Relaxed structures: I41/amd Sn(110) on P-62m TaN(11-20)

6 cells of Sn(110) on 3 of TaN(11-20), with [1-11] along [0001]; the film is strained by +2.7% and −3.2% in the plane and +0.4% along its normal. The learned potential PET-MAD placed the film on the substrate, for up to three pairs of terminations. DFT then relaxed up to 6 Å on each side of the interface, with the rest of the substrate held and the rest of the film rigid, and the same atoms of each slab alone.

The interface (N45Sn36Ta45), relaxed in r2SCAN+rVV10:
126
Lattice="-8.7149 0 0 -2.905 -8.9941 0 0 0 38.4" pbc="T T F"
Ta -8.714 -8.982 7.355
Ta -5.809 -8.982 7.355
Ta -2.904 -8.982 7.355
N -8.713 -4.482 7.61
N -5.808 -4.482 7.61
N -2.903 -4.482 7.61
Ta -10.165 -5.995 7.709
Ta -7.26 -5.995 7.709
Ta -4.355 -5.995 7.709
Ta -7.263 -2.973 7.701
Ta -4.358 -2.973 7.701
Ta -1.453 -2.973 7.701
N -8.712 -7.386 8.55
N -5.807 -7.386 8.55
N -2.902 -7.386 8.55
N -8.715 -1.587 8.545
N -5.81 -1.587 8.545
N -2.905 -1.587 8.545
Ta -8.715 -4.496 9.986
Ta -5.81 -4.496 9.986
Ta -2.905 -4.496 9.986
Ta -10.165 -7.5 10.149
Ta -7.26 -7.5 10.149
Ta -4.355 -7.5 10.149
Ta -7.26 -1.488 10.148
Ta -4.355 -1.488 10.148
Ta -1.45 -1.488 10.148
N -8.714 -8.991 10.711
N -5.809 -8.991 10.711
N -2.904 -8.991 10.711
N -8.714 -6.209 11.095
N -5.809 -6.209 11.095
N -2.905 -6.209 11.095
N -8.713 -2.783 11.092
N -5.808 -2.783 11.092
N -2.903 -2.783 11.092
Ta -10.167 -5.996 12.709
Ta -7.262 -5.996 12.709
Ta -4.357 -5.996 12.709
Ta -7.262 -2.998 12.709
Ta -4.357 -2.998 12.709
Ta -1.453 -2.998 12.709
Ta -5.81 0 12.709
Ta -2.905 0 12.709
Ta 0 0 12.709
N -8.715 -4.497 13.266
N -5.81 -4.497 13.266
N -2.905 -4.497 13.266
N -8.715 -7.228 13.729
N -5.81 -7.228 13.729
N -2.905 -7.228 13.729
N -8.715 -1.766 13.729
N -5.81 -1.766 13.729
N -2.905 -1.766 13.729
Ta -10.166 -7.492 15.31
Ta -7.263 -7.492 15.307
Ta -4.355 -7.493 15.303
Ta -8.717 -4.504 15.309
Ta -5.808 -4.497 15.304
Ta -2.899 -4.49 15.309
Ta -7.262 -1.503 15.303
Ta -4.353 -1.502 15.305
Ta -1.45 -1.505 15.311
N -8.714 -0.002 15.872
N -5.809 -0.001 15.862
N -2.9 0 15.864
N -8.715 -6.267 16.33
N -5.813 -6.269 16.296
N -2.898 -6.258 16.306
N -8.719 -2.739 16.313
N -5.803 -2.727 16.295
N -2.898 -2.726 16.328
Ta -5.789 -8.983 17.898
Ta -10.184 -6.021 17.918
Ta -7.24 -6.023 17.921
Ta -4.364 -5.994 17.867
Ta -7.245 -2.997 17.869
Ta -4.369 -2.982 17.91
Ta -1.432 -2.971 17.932
Ta -8.715 -0.009 17.915
Ta -5.814 -0.012 17.893
N -5.808 -4.5 18.423
N -8.713 -4.507 18.534
N -2.898 -4.492 18.509
N -5.796 -7.204 18.844
N -2.916 -7.207 18.85
N -5.805 -1.785 18.837
N -8.719 -7.223 18.853
N -8.678 -1.793 18.861
N -2.904 -1.78 18.852
Sn -4.38 -7.638 20.529
Sn -7.148 -1.46 20.596
Sn -3.797 -4.53 20.878
Sn -8.184 -4.445 20.873
Sn -9.1 -7.433 20.985
Sn -2.856 -1.569 20.999
Sn -7 -8.428 22.786
Sn -9.435 -2.447 22.849
Sn -6.097 -5.478 22.864
Sn -1.823 -5.401 22.885
Sn -5.22 -2.409 22.937
Sn -2.747 -8.413 23.084
Sn -2.987 -3.015 24.784
Sn -9.204 -8.931 24.86
Sn -4.019 -6.005 24.916
Sn -8.318 -5.923 24.859
Sn -7.364 -2.94 24.928
Sn -2.113 -0.008 24.951
Sn -10.78 -7.091 26.94
Sn -6.422 -7.091 26.94
Sn -9.811 -4.093 26.94
Sn -5.454 -4.093 26.94
Sn -8.843 -1.095 26.94
Sn -4.485 -1.095 26.94
Sn -8.603 -7.099 29.112
Sn -4.245 -7.099 29.112
Sn -7.634 -4.101 29.112
Sn -3.277 -4.101 29.112
Sn -6.666 -1.103 29.112
Sn -2.309 -1.103 29.112
Sn -11.256 -8.591 31.066
Sn -6.899 -8.591 31.066
Sn -10.288 -5.593 31.066
Sn -5.931 -5.593 31.066
Sn -9.32 -2.595 31.066
Sn -4.962 -2.595 31.066

The strained slab of I41/amd Sn(110) alone (Sn36), relaxed in r2SCAN+rVV10:
36
Lattice="-8.7149 0 0 -2.905 -8.9941 0 0 0 24" pbc="T T F"
Sn -8.067 -6.57 6.879
Sn -3.709 -6.57 6.877
Sn -7.099 -3.571 6.881
Sn -2.743 -3.57 6.88
Sn -6.131 -0.574 6.88
Sn -1.778 -0.574 6.88
Sn -11.074 -8.609 8.81
Sn -6.716 -8.609 8.815
Sn -10.103 -5.61 8.812
Sn -5.745 -5.612 8.812
Sn -9.135 -2.612 8.814
Sn -4.778 -2.613 8.815
Sn -8.787 -8.203 10.953
Sn -4.427 -8.201 10.953
Sn -7.816 -5.205 10.953
Sn -3.459 -5.203 10.954
Sn -6.848 -2.207 10.955
Sn -2.49 -2.206 10.955
Sn -10.728 -7.085 13.007
Sn -6.371 -7.085 13.007
Sn -9.76 -4.087 13.007
Sn -5.402 -4.087 13.007
Sn -8.791 -1.089 13.007
Sn -4.434 -1.089 13.007
Sn -8.551 -7.093 15.179
Sn -4.194 -7.093 15.179
Sn -7.583 -4.095 15.179
Sn -3.225 -4.095 15.179
Sn -6.615 -1.097 15.179
Sn -2.257 -1.097 15.179
Sn -11.205 -8.585 17.133
Sn -6.847 -8.585 17.133
Sn -10.236 -5.587 17.133
Sn -5.879 -5.587 17.133
Sn -9.268 -2.589 17.133
Sn -4.911 -2.589 17.133
